Relaxed structures from a DFT study of the reaction P=O + HF → P(F)-OH of one molecule with one P=O bond in phosphosilicate glass with one P to eight Si (modelled as Si32P4O74)

They can include metastable forms, forms that only their symmetry keeps from distorting, and reference structures, such as a clean host or a free molecule. Many lattices were held, and may come from another functional. Learned potentials proposed many of the starting structures, and made any amorphous part.

A cell of the film after the reaction (1 F, 1 H, 74 O, 4 P and 32 Si atoms), relaxed in r2SCAN+rVV10:
112
Lattice="12.0731 -0.0934 -0.0073 -0.094 11.4388 0.0469 -0.0072 0.0464 11.8446" pbc="T T T"
O 3.047 1.07 0.087
Si 4.098 5.929 0.139
O 0.413 0.591 0.185
O 5.591 1.675 0.267
O 1.294 3.053 0.364
O 7.606 4.827 0.431
Si 8.552 10.177 0.416
O 9.941 10.988 0.385
Si 7.158 1.426 0.477
O 7.339 11.244 0.577
Si 1.625 1.5 0.686
Si 1.469 4.604 0.697
O 4.023 9.863 0.743
P 6.953 6.082 0.764
O 10.006 2.711 0.887
O 3.038 4.959 0.858
O 5.424 5.984 1.097
F 11.231 6.399 1.721
O 8.583 9.21 1.72
O 7.624 2.193 1.84
O 7.575 6.78 2.033
H 0.27 8.138 2.002
O 0.761 4.91 2.131
O 6.026 8.817 2.055
Si 4.643 9.608 2.192
O 1.651 1.253 2.275
Si 9.132 2.639 2.26
Si 7.484 8.346 2.523
O 0.838 7.684 2.646
P 0.32 6.203 2.911
O 4.901 11.034 2.942
O 9.368 4.028 3.084
O 3.639 8.719 3.112
O 9.584 1.467 3.272
Si 1.113 0.384 3.502
O 11.522 11.357 3.54
O 1.771 10.416 3.665
O 11.235 5.842 3.934
O 1.549 5.998 4.012
O 7.691 8.515 4.117
Si 10.26 0.388 4.238
Si 10.276 4.576 4.307
Si 2.799 9.391 4.338
O 9.179 10.592 4.583
Si 5.058 11.153 4.553
O 1.475 1.332 4.752
O 4.794 1.254 4.928
O 11.272 3.415 4.859
O 6.557 10.768 4.976
Si 7.87 9.817 5.099
O 3.97 6.623 5.238
Si 2.319 6.696 5.235
O 2.035 8.304 5.249
O 3.912 10.211 5.22
O 9.344 5.054 5.542
O 10.627 1.029 5.687
O 5.048 3.356 6.126
Si 11.165 2.471 6.181
Si 1.663 1.416 6.324
P 4.659 1.868 6.362
O 6.069 5.679 6.526
Si 4.948 6.839 6.527
O 1.832 5.97 6.614
O 3.134 1.981 6.668
O 5.765 8.215 6.665
O 8.007 9.401 6.667
O 7.583 3.564 6.828
O 0.528 2.383 6.921
Si 9.017 4.293 6.939
O 1.443 11.312 6.928
Si 6.12 4.168 7.067
O 10.141 3.16 7.216
O 5.425 1.194 7.403
Si 6.824 8.923 7.679
O 3.997 6.778 7.843
Si 2.622 5.938 8.032
O 3.465 10.539 8.072
O 8.981 5.321 8.172
P 1.98 10.917 8.343
O 6.073 10.147 8.417
O 3.062 4.454 8.515
O 5.69 4.095 8.614
O 1.24 9.57 8.665
O 7.388 7.966 8.871
O 1.754 6.62 9.19
Si 4.694 10.457 9.17
O 1.89 0.524 9.306
O 11.342 5.631 9.271
Si 4.337 4.164 9.495
Si 9.769 5.41 9.582
O 4.836 0.284 10.093
Si 0.441 6.445 10.102
O 4.285 9.17 10.086
Si 0.606 9.401 10.191
O 4.063 2.801 10.259
O 9.205 6.733 10.334
O 11.504 10.398 10.279
O 9.663 4.03 10.39
Si 8.009 7.817 10.361
O -0.047 7.951 10.434
O 10.564 1.517 10.475
O 4.502 5.392 10.542
O 8.41 9.281 10.931
Si 4.362 1.458 11.085
O 8.05 2.05 11.094
Si 11.167 0.19 11.191
Si 9.565 2.627 11.154
O 1.86 9.496 11.216
O 0.804 5.585 11.412
Si 3.39 8.993 11.417
O 6.927 7.221 11.458
O 3.435 7.439 11.85

A cell of the film after the gas was taken out (74 O, 4 P and 32 Si atoms), relaxed in r2SCAN+rVV10:
110
Lattice="12.0731 -0.0934 -0.0073 -0.094 11.4388 0.0469 -0.0072 0.0464 11.8446" pbc="T T T"
O 0.377 0.613 0.137
O 3.018 1.034 0.103
Si 4.072 5.917 0.179
O 5.563 1.624 0.294
O 1.3 3.052 0.342
Si 8.553 10.144 0.417
O 9.927 10.975 0.365
Si 7.134 1.375 0.465
O 7.574 4.791 0.466
O 7.325 11.198 0.556
Si 1.592 1.492 0.672
O 4.012 9.851 0.747
O 9.977 2.697 0.82
Si 1.42 4.591 0.751
P 6.932 6.055 0.787
O 2.98 4.988 0.911
O 5.404 5.974 1.135
O 8.589 9.194 1.733
O 7.623 2.132 1.825
O 7.572 6.764 2.042
O 6.035 8.807 2.043
Si 9.134 2.588 2.209
O 0.685 4.78 2.206
Si 4.644 9.58 2.188
O 1.58 1.251 2.261
O 0.72 7.346 2.374
Si 7.486 8.332 2.53
O 9.356 3.971 3.043
O 4.89 10.998 2.958
P 0.544 6.083 3.071
O 3.659 8.659 3.103
O 9.633 1.417 3.198
Si 1.113 0.34 3.486
O 1.802 10.387 3.6
O 11.532 11.288 3.583
O 11.207 5.803 3.731
O 7.682 8.499 4.127
Si 10.26 0.36 4.221
Si 10.286 4.545 4.232
O 1.601 5.818 4.215
Si 2.792 9.348 4.296
O 9.152 10.595 4.588
Si 5.037 11.111 4.57
O 1.517 1.275 4.739
O 11.309 3.422 4.815
O 4.789 1.214 4.956
O 6.532 10.729 5.005
Si 7.86 9.799 5.112
O 1.99 8.261 5.184
O 3.885 10.158 5.216
O 3.972 6.613 5.361
Si 2.34 6.691 5.373
O 9.362 5.043 5.469
O 10.604 1.05 5.654
Si 11.184 2.476 6.139
O 5.078 3.321 6.164
Si 1.679 1.38 6.312
P 4.667 1.834 6.389
O 6.065 5.659 6.623
Si 4.964 6.832 6.639
O 3.14 1.959 6.683
O 5.776 8.208 6.707
O 8.017 9.389 6.682
O 7.615 3.577 6.841
O 1.816 6.063 6.774
O 0.54 2.362 6.879
Si 9.049 4.316 6.891
O 1.449 11.282 6.929
Si 6.14 4.133 7.12
O 10.178 3.191 7.173
O 5.427 1.156 7.43
Si 6.844 8.917 7.71
O 4.02 6.802 7.962
O 9.045 5.37 8.104
O 3.475 10.506 8.069
Si 2.649 5.955 8.166
P 1.988 10.883 8.344
O 3.102 4.445 8.539
O 6.09 10.131 8.458
O 5.718 4.037 8.67
O 1.246 9.537 8.666
O 7.399 7.935 8.883
Si 4.692 10.429 9.184
O 1.903 0.491 9.306
O 11.364 5.594 9.307
O 1.801 6.562 9.375
Si 4.355 4.122 9.54
Si 9.777 5.387 9.547
O 4.821 0.254 10.107
O 4.272 9.146 10.096
Si 0.415 6.431 10.19
Si 0.593 9.386 10.194
O 11.493 10.389 10.246
O 4.046 2.758 10.281
O 9.598 3.985 10.305
O 9.198 6.68 10.339
O 10.507 1.478 10.418
Si 8.009 7.771 10.376
O 11.988 7.853 10.418
O 4.498 5.336 10.604
O 8.419 9.23 10.946
Si 4.337 1.414 11.108
O 7.997 2.017 11.069
Si 9.514 2.593 11.095
Si 11.138 0.174 11.155
O 1.848 9.485 11.21
Si 3.37 8.979 11.426
O 0.67 5.593 11.538
O 6.917 7.177 11.465
O 3.437 7.428 11.857

A cell of the film with the gas or its products, at a minimum along the reaction's path (1 F, 1 H, 74 O, 4 P and 32 Si atoms), relaxed in r2SCAN+rVV10:
112
Lattice="11.4814 -0.0971 -0.2241 -0.0976 11.6864 0.1578 -0.2229 0.1594 11.5289" pbc="T T T"
O 10.405 3.462 -0.139
Si 5.211 1.044 0.013
O 9.068 8.395 0.006
Si 3.49 8.151 0.085
O 7.827 3.604 0.308
Si 11.271 2.229 0.403
Si 9.231 4.405 0.458
O 10.265 0.954 0.592
O 8.369 10.875 0.895
O 2.208 0.108 1.036
P 5.832 6.946 1.02
O 4.271 7.022 0.996
O 3.068 9.351 1.042
O 1.479 4.945 1.201
O 0.375 8.218 1.246
O 6.481 8.229 1.345
O 10.661 10.4 1.538
O 5.452 1.056 1.614
P 9.578 11.511 1.686
O 9.536 4.818 1.972
O 6.204 5.851 2.031
Si 2.612 10.512 2.049
O 0.433 2.759 2.073
P 1.453 3.956 2.264
Si 0.037 9.275 2.408
O 2.801 3.184 2.483
H 7.226 8.082 2.716
O 9.336 0.271 2.867
Si 5.011 0.395 3.03
O 5.351 3.702 3.005
O 1.402 9.949 2.955
O 3.84 10.899 2.992
O 10.705 8.445 3.323
Si 6.216 4.995 3.434
F 7.616 7.737 3.536
Si 3.987 3.085 3.602
Si 9.272 4.804 3.562
O 1.044 4.523 3.669
O 7.703 4.574 3.819
O 4.287 1.541 3.935
O 6.162 11.418 3.938
O 10.142 3.596 4.201
O 9.769 6.161 4.241
Si 10.635 7.458 4.591
O 5.497 5.68 4.717
Si 0.222 3.721 4.841
O 0.85 2.232 4.942
O 3.529 3.982 4.86
O 3.133 6.692 5.097
O 8.007 9.974 5.221
O 0.605 7.057 5.279
Si 7.019 11.239 5.272
Si 4.064 5.415 5.443
O 7.819 0.955 5.46
O 10.019 8.315 5.794
O 10.383 0.972 5.946
O 2.061 9.079 5.869
Si 1.998 7.465 5.965
Si 0.492 1.307 6.236
O 0.397 4.439 6.282
Si 8.659 8.979 6.315
O 1.185 11.605 6.258
Si 8.94 1.425 6.502
O 6.057 10.967 6.577
O 7.664 7.77 6.736
O 3.645 11.005 6.729
O 8.782 3.005 6.766
Si 2.122 10.403 6.766
O 4.015 5.192 7.047
O 4.817 8.78 7.151
P 4.897 10.232 7.277
O 2.128 6.953 7.513
O 0.854 2.211 7.56
O 9.076 9.848 7.609
O 8.521 5.407 7.712
Si 0.551 3.807 7.789
O 8.782 0.691 7.949
Si 7.713 6.781 8.002
Si 9.018 3.917 8.083
Si 2.919 5.685 8.162
O 1.746 10.013 8.289
O 10.63 3.912 8.378
O 1.807 4.541 8.504
O 6.232 6.436 8.527
O 11.084 11.339 8.546
Si 9.487 11.056 8.574
O 5.019 10.751 8.751
O 8.485 7.586 9.167
O 8.124 3.306 9.308
Si 0.923 10.79 9.439
O 3.817 6.003 9.488
Si 5.404 5.824 9.75
O 1.998 0.229 9.894
O 5.752 4.269 9.959
O 9.145 10.719 10.096
O 10.849 7.312 10.246
Si 5.208 10.176 10.26
Si 6.943 3.284 10.43
Si 9.26 7.333 10.54
O 4.274 8.876 10.482
O 6.748 9.811 10.477
O 0.489 9.785 10.611
O 6.217 1.865 10.722
O 1.96 7.645 10.966
O 8.85 5.896 11.11
O 5.946 6.567 11.129
Si 2.098 1.156 11.21
O 3.546 1.899 11.201
O 0.808 2.145 11.183
Si 0.495 8.28 11.203
Si 8.187 9.988 11.152
O 4.762 11.338 11.269

A cell of the film with the gas or its products, at a minimum along the reaction's path (1 F, 1 H, 74 O, 4 P and 32 Si atoms), relaxed in r2SCAN+rVV10:
112
Lattice="11.4814 -0.0971 -0.2241 -0.0976 11.6864 0.1578 -0.2229 0.1594 11.5289" pbc="T T T"
O 10.428 3.444 -0.133
Si 5.212 1.061 -0.042
O 9.137 8.403 -0.006
O 7.849 3.616 0.322
Si 11.303 2.235 0.436
Si 9.261 4.409 0.447
O 10.288 0.966 0.655
O 4.29 7.043 0.93
O 3.059 9.39 0.897
O 8.444 10.829 0.951
O 2.289 0.147 1.056
O 1.509 4.953 1.223
P 5.888 6.918 1.22
O 0.417 8.188 1.277
F 7.522 6.796 1.512
O 10.766 10.408 1.524
O 5.439 1.078 1.562
O 5.975 8.478 1.565
P 9.66 11.486 1.728
H 6.846 8.742 1.899
O 9.612 4.81 1.955
Si 2.697 10.497 1.985
O 0.487 2.765 2.097
P 1.501 3.972 2.293
O 5.639 5.955 2.426
Si 0.134 9.285 2.417
O 2.863 3.227 2.52
O 9.426 0.187 2.929
O 1.514 9.94 2.932
O 3.965 10.807 2.905
Si 5.045 0.372 2.968
O 5.437 3.57 3.213
O 10.804 8.558 3.398
Si 9.294 4.905 3.528
Si 6.149 4.961 3.611
Si 3.996 3.012 3.682
O 1.083 4.536 3.698
O 7.716 4.731 3.761
O 6.254 11.453 3.832
O 4.236 1.435 3.908
O 9.731 6.324 4.136
O 10.157 3.742 4.263
Si 10.68 7.522 4.621
Si 0.244 3.767 4.879
O 0.82 2.253 4.971
O 3.514 3.872 4.964
O 5.539 5.496 5.02
O 3.142 6.585 5.215
O 7.971 9.89 5.154
Si 7.039 11.211 5.202
O 0.611 7.05 5.34
O 7.853 0.9 5.453
Si 4.037 5.288 5.607
O 10.015 8.328 5.839
O 2.086 9.048 5.92
O 10.385 0.989 5.981
Si 2.018 7.427 6.042
Si 0.497 1.318 6.269
O 0.464 4.463 6.327
Si 8.636 8.983 6.328
O 1.193 11.609 6.297
O 6.002 10.946 6.439
Si 8.93 1.441 6.504
O 8.722 3.02 6.74
O 7.636 7.783 6.762
Si 2.11 10.384 6.813
O 3.628 10.997 6.838
O 4.813 8.758 7.099
O 3.938 5.076 7.203
P 4.92 10.204 7.247
O 0.852 2.225 7.595
O 2.124 6.94 7.598
O 9 9.925 7.58
O 8.437 5.413 7.709
Si 0.535 3.818 7.836
O 8.773 0.751 7.971
Si 7.68 6.805 8.046
Si 8.964 3.93 8.064
O 10.574 3.922 8.35
Si 2.876 5.67 8.297
O 1.693 9.977 8.32
O 11.066 11.337 8.549
O 1.732 4.556 8.642
Si 9.465 11.101 8.565
O 6.218 6.53 8.658
O 5.226 10.7 8.703
O 8.545 7.608 9.151
O 8.103 3.32 9.305
Si 0.889 10.774 9.469
O 3.801 6.023 9.592
O 1.977 0.209 9.907
Si 5.392 5.879 9.877
O 5.754 4.316 10.01
O 9.114 10.77 10.085
Si 5.255 10.16 10.238
O 10.891 7.291 10.264
Si 6.944 3.319 10.444
O 4.292 8.882 10.389
Si 9.303 7.321 10.531
O 0.431 9.791 10.648
O 6.761 9.757 10.62
O 6.23 1.889 10.7
O 1.977 7.664 10.912
O 8.896 5.866 11.048
O 3.552 1.915 11.133
Si 2.115 1.159 11.203
O 0.817 2.135 11.197
Si 0.524 8.275 11.222
Si 8.243 9.992 11.164
O 4.779 11.361 11.189
O 5.95 6.559 11.273
Si 3.316 8.295 11.549

A cell of the film after the reaction (1 F, 1 H, 74 O, 4 P and 32 Si atoms), relaxed in r2SCAN+rVV10:
112
Lattice="11.4814 -0.0971 -0.2241 -0.0976 11.6864 0.1578 -0.2229 0.1594 11.5289" pbc="T T T"
Si 5.203 1.061 -0.065
O 10.428 3.442 -0.125
O 9.16 8.4 -0.002
O 7.849 3.607 0.325
Si 11.301 2.232 0.446
Si 9.258 4.407 0.449
O 10.282 0.968 0.681
O 4.283 7.045 0.923
O 3.062 9.397 0.881
O 8.46 10.813 0.977
O 2.295 0.148 1.065
O 1.512 4.955 1.223
P 5.88 6.917 1.22
O 0.43 8.171 1.279
O 5.428 1.077 1.539
F 7.516 6.798 1.516
O 10.794 10.406 1.513
O 5.961 8.47 1.589
P 9.68 11.47 1.746
H 6.834 8.733 1.919
O 9.611 4.821 1.954
Si 2.706 10.492 1.983
O 0.495 2.766 2.1
P 1.507 3.975 2.293
O 5.631 5.933 2.408
Si 0.149 9.275 2.413
O 2.871 3.233 2.518
Si 5.049 0.373 2.95
O 1.53 9.924 2.932
O 3.981 10.797 2.896
O 9.462 0.149 2.958
O 5.446 3.559 3.218
O 10.806 8.556 3.39
Si 9.295 4.912 3.529
Si 6.15 4.958 3.606
Si 4.001 3.008 3.681
O 1.089 4.537 3.699
O 7.718 4.737 3.76
O 6.274 11.472 3.803
O 4.233 1.428 3.894
O 9.735 6.325 4.146
O 10.159 3.745 4.256
Si 10.68 7.53 4.622
Si 0.246 3.768 4.878
O 0.819 2.254 4.974
O 3.518 3.869 4.963
O 5.536 5.502 5.009
O 3.139 6.586 5.21
O 7.953 9.899 5.163
Si 7.033 11.229 5.187
O 0.612 7.066 5.347
O 7.855 0.912 5.443
Si 4.037 5.29 5.602
O 10.013 8.35 5.83
O 2.1 9.058 5.925
O 10.385 0.992 5.99
Si 2.024 7.436 6.042
Si 0.496 1.322 6.275
O 0.462 4.467 6.325
Si 8.632 8.993 6.328
O 1.194 11.613 6.31
O 5.961 10.987 6.398
Si 8.927 1.448 6.502
O 8.727 3.028 6.739
O 7.643 7.784 6.761
Si 2.1 10.382 6.836
O 3.614 10.998 6.917
O 4.83 8.764 7.047
O 3.941 5.08 7.199
P 4.93 10.206 7.237
O 0.854 2.231 7.598
O 2.133 6.948 7.598
O 8.992 9.93 7.585
O 8.438 5.418 7.714
Si 0.536 3.824 7.836
O 8.752 0.756 7.966
Si 7.684 6.811 8.048
Si 8.967 3.935 8.065
Si 2.881 5.675 8.294
O 1.641 9.956 8.325
O 10.577 3.929 8.351
O 1.734 4.564 8.638
Si 9.441 11.11 8.572
O 11.042 11.351 8.571
O 6.218 6.542 8.655
O 5.309 10.658 8.69
O 8.546 7.613 9.155
O 8.108 3.322 9.306
Si 0.858 10.765 9.479
O 3.804 6.025 9.59
O 1.963 0.186 9.916
Si 5.396 5.888 9.875
O 5.763 4.326 10.009
O 9.075 10.783 10.089
Si 5.271 10.148 10.235
O 10.894 7.262 10.27
Si 6.946 3.321 10.442
O 4.291 8.881 10.372
Si 9.305 7.313 10.533
O 6.223 1.895 10.684
O 6.756 9.73 10.677
O 0.394 9.777 10.653
O 1.977 7.669 10.896
O 8.883 5.86 11.044
O 3.54 1.91 11.114
Si 2.106 1.148 11.203
O 0.806 2.12 11.2
Si 0.519 8.261 11.221
Si 8.247 9.984 11.185
O 4.775 11.365 11.153
O 5.95 6.571 11.27
Si 3.315 8.298 11.535

A cell of the film with the gas or its products, at a minimum along the reaction's path (1 F, 1 H, 74 O, 4 P and 32 Si atoms), relaxed in r2SCAN+rVV10:
112
Lattice="12.1253 0.0608 -0.2685 0.059 11.2453 0.1404 -0.2671 0.1407 11.6367" pbc="T T T"
O 11.202 3.49 0.025
Si 11.03 7.282 0.008
O 3.068 10.446 0.152
Si 6.436 7.98 0.254
O 5.032 8.771 0.318
Si 9.073 9.649 0.253
O 7.075 2.138 0.525
O 5.451 0.091 0.586
O 7.644 8.99 0.625
Si 3.444 3.108 0.788
Si 4.444 10.141 0.921
O 0.883 0.112 1.261
O 6.304 6.746 1.283
O 2.645 2.006 1.649
O 11.1 7.182 1.627
O 9.692 10.247 1.608
O 4.298 4.018 1.807
Si 7.584 2.332 2.064
O 8.495 3.659 2.304
Si 1.492 1.133 2.364
O 1.791 6.296 2.418
O 4.224 9.964 2.502
O 8.493 1.11 2.571
Si 5.965 6.73 2.868
O 0.286 2.017 2.961
O 6.235 2.572 2.962
O 9.601 5.838 3.049
Si 9.17 10.885 3
Si 5.204 3.818 3.115
P 10.661 6.956 3.078
O 4.565 7.469 3.282
O 5.999 5.203 3.361
O 2.189 0.364 3.587
Si 9.256 4.314 3.563
O 7.164 7.526 3.595
O 7.929 10.071 3.606
P 1.274 5.805 3.675
O 1.156 4.272 3.845
O 11.931 6.346 3.78
O 10.227 8.151 3.802
Si 4.332 9.005 3.798
O 10.679 3.636 3.874
O 10.42 10.923 4.011
Si 0.071 3.07 4.148
O 4.247 3.58 4.394
Si 7.199 8.916 4.425
O 3.002 9.279 4.685
O 5.653 9.378 4.676
O 8.359 4.29 4.901
O 2.098 6.313 4.928
Si 2.202 10.662 5.026
H 10.288 7.493 5.335
O 0.663 10.37 5.415
Si 11.201 10.667 5.396
O 0.437 2.443 5.582
O 7.988 8.62 5.781
Si 4.497 3.845 5.966
F 10.32 6.761 5.964
O 2.909 0.176 6.089
O 10.842 0.757 6.121
O 6.049 4.151 6.234
Si 7.616 4.56 6.32
O 10.687 9.433 6.306
P 2.201 5.749 6.422
O 3.659 5.175 6.456
Si 11.736 2.001 6.613
O 3.904 2.582 6.741
O 7.775 6.101 6.732
O 1.12 4.851 6.785
Si 3.757 1.03 7.149
Si 7.904 7.667 7.073
O 10.767 3.12 7.245
O 2.308 7.06 7.261
O 5.233 0.428 7.359
O 8.224 3.617 7.487
O 6.532 8.075 7.794
Si 10.371 9.122 7.862
O 0.594 1.394 8.026
O 9.135 8.094 8.028
Si 9.539 3.162 8.29
O 7.626 11.201 8.423
O 3.056 0.99 8.612
O 11.643 8.477 8.608
O 10.114 10.519 8.633
Si 2.746 7.225 8.848
O 4.284 7.581 8.86
Si 6.079 11.311 8.859
Si 8.918 0.198 9.134
Si 1.728 1.764 9.101
O 9.339 1.753 9.051
O 1.94 3.354 9.147
Si 5.684 8.302 9.112
O 9.859 4.293 9.423
O 5.532 9.89 9.416
O 2.446 5.849 9.602
O 1.973 8.429 9.567
O 5.893 1.206 9.871
Si 1.646 4.574 10.148
Si 0.488 8.679 10.127
O 0.05 4.937 10.168
O 6.393 7.588 10.384
O 1.333 1.299 10.588
P 10.822 4.623 10.603
O 0.398 10.157 10.755
O 8.689 10.979 10.803
O 10.229 6.008 11.063
O 0.103 7.648 11.326
O 9.751 8.613 11.278
Si 5.539 1.578 11.406
O 4.229 2.539 11.407
O 2.158 4.196 11.621
Si 1.317 11.182 11.59

A cell of the film after the reaction (1 F, 1 H, 74 O, 4 P and 32 Si atoms), relaxed in r2SCAN+rVV10:
112
Lattice="12.1253 0.0608 -0.2685 0.059 11.2453 0.1404 -0.2671 0.1407 11.6367" pbc="T T T"
O 11.325 3.389 -0.001
O 3.032 10.403 0.142
Si 11.051 7.224 0.25
Si 6.434 7.978 0.268
O 5.021 8.758 0.308
Si 9.083 9.621 0.286
O 7.055 2.095 0.537
O 5.396 0.084 0.58
O 7.623 9.009 0.637
Si 3.437 3.124 0.792
Si 4.411 10.117 0.91
O 0.882 0.1 1.285
O 6.295 6.753 1.305
O 2.636 2.007 1.629
O 9.654 10.325 1.612
O 4.265 4.03 1.836
O 11.14 7.171 1.853
Si 7.534 2.329 2.074
O 8.45 3.649 2.267
Si 1.496 1.141 2.366
O 1.881 6.291 2.422
O 4.19 9.943 2.492
O 8.445 1.137 2.639
O 9.6 5.769 2.887
Si 5.946 6.73 2.885
O 0.294 2.017 2.977
O 6.186 2.572 2.969
Si 9.134 10.918 3.016
Si 5.174 3.829 3.141
O 4.548 7.467 3.302
O 5.987 5.206 3.38
P 10.625 6.85 3.37
Si 9.23 4.293 3.52
O 2.224 0.396 3.591
O 7.136 7.537 3.621
O 10.173 8.325 3.616
O 7.904 10.072 3.61
P 1.342 5.838 3.683
O 10.656 3.622 3.847
O 1.117 4.309 3.825
Si 4.29 9.002 3.797
Si 0.06 3.093 4.14
O 10.37 10.938 4.052
O -0.039 6.434 4.157
O 4.241 3.607 4.441
Si 7.141 8.94 4.427
H 9.909 8.432 4.553
O 2.964 9.289 4.686
O 5.606 9.399 4.683
O 8.341 4.217 4.866
O 2.243 6.262 4.923
F 10.155 6.498 4.966
Si 2.207 10.697 5.028
O 0.657 10.45 5.403
Si 11.204 10.722 5.413
O 0.417 2.478 5.586
O 7.977 8.646 5.767
Si 4.524 3.841 6.013
O 2.919 0.181 6.103
O 10.822 0.793 6.151
O 6.083 4.126 6.27
Si 7.655 4.526 6.302
O 10.736 9.414 6.267
P 2.256 5.753 6.437
O 3.706 5.167 6.55
Si 11.748 2.026 6.631
O 7.84 6.089 6.63
O 3.933 2.571 6.774
O 1.149 4.874 6.774
Si 7.924 7.638 7.03
Si 3.768 1.02 7.175
O 10.826 3.148 7.325
O 2.333 7.075 7.268
O 5.235 0.394 7.373
O 8.286 3.638 7.503
O 6.586 8.006 7.823
Si 10.418 9.086 7.835
O 9.23 7.994 7.906
O 0.627 1.359 7.994
Si 9.578 3.176 8.349
O 7.646 11.238 8.418
O 3.068 0.982 8.639
O 11.647 8.442 8.645
O 10.105 10.482 8.575
Si 2.753 7.219 8.868
O 4.285 7.619 8.869
Si 6.103 11.305 8.867
Si 8.95 0.18 9.124
Si 1.72 1.735 9.111
O 9.384 1.738 9.068
Si 5.715 8.277 9.126
O 1.896 3.329 9.163
O 5.606 9.867 9.42
O 9.864 4.303 9.502
O 2.491 5.806 9.568
O 1.944 8.36 9.646
O 5.884 1.193 9.879
Si 1.644 4.573 10.145
O 0.059 4.984 10.186
Si 0.453 8.612 10.211
O 6.399 7.559 10.408
O 1.297 1.252 10.581
P 10.869 4.604 10.672
O 0.35 10.111 10.796
O 8.739 10.898 10.772
O 10.282 5.933 11.261
Si 5.512 1.565 11.409
O 4.229 2.561 11.412
O 0.076 7.617 11.434
O 9.754 8.532 11.435
O 2.162 4.212 11.62
Si 1.281 11.148 11.603
